Relaxed crystal structures

K3OsN3 (P63/m), relaxed in r2SCAN:
{"group": "P6_3/m", "cell": {"a": 8.037, "c": 5.747}, "sites": [["K", "6h", 0.3732, 0.1107, 0.25], ["Os", "2c", "1/3", "2/3", 0.25], ["N", "6h", 0.1349, 0.7032, 0.25]]}

K3ReN3 (P63/m), relaxed in r2SCAN:
{"group": "P6_3/m", "cell": {"a": 8.076, "c": 5.794}, "sites": [["K", "6h", 0.3602, 0.1032, 0.25], ["Re", "2c", "1/3", "2/3", 0.25], ["N", "6h", 0.1306, 0.7002, 0.25]]}

Ba3BN3 (P63/m), relaxed in r2SCAN:
{"group": "P6_3/m", "cell": {"a": 8.056, "c": 5.385}, "sites": [["Ba", "6h", 0.3649, 0.0496, 0.25], ["B", "2c", "1/3", "2/3", 0.25], ["N", "6h", 0.1531, 0.6824, 0.25]]}

Ra3AlN3 (P63/m), relaxed in r2SCAN:
{"group": "P6_3/m", "cell": {"a": 8.729, "c": 5.567}, "sites": [["Ra", "6h", 0.3583, 0.0473, 0.25], ["Al", "2c", "1/3", "2/3", 0.25], ["N", "6h", 0.13, 0.6801, 0.25]]}

Ra3GaN3 (P21/c), relaxed in r2SCAN:
{"group": "P2_1/c", "cell": {"a": 8.346, "b": 6.816, "c": 10.919, "beta": 96.13}, "sites": [["Ra", "4e", 0.0322, 0.1482, 0.1586], ["Ra", "4e", 0.3676, 0.6822, 0.7876], ["Ra", "4e", 0.3367, 0.1858, 0.9445], ["Ga", "4e", 0.149, 0.5838, 0.0663], ["N", "4e", 0.0987, 0.0524, 0.4046], ["N", "4e", 0.2336, 0.6434, 0.547], ["N", "4e", 0.289, 0.0566, 0.7006]]}
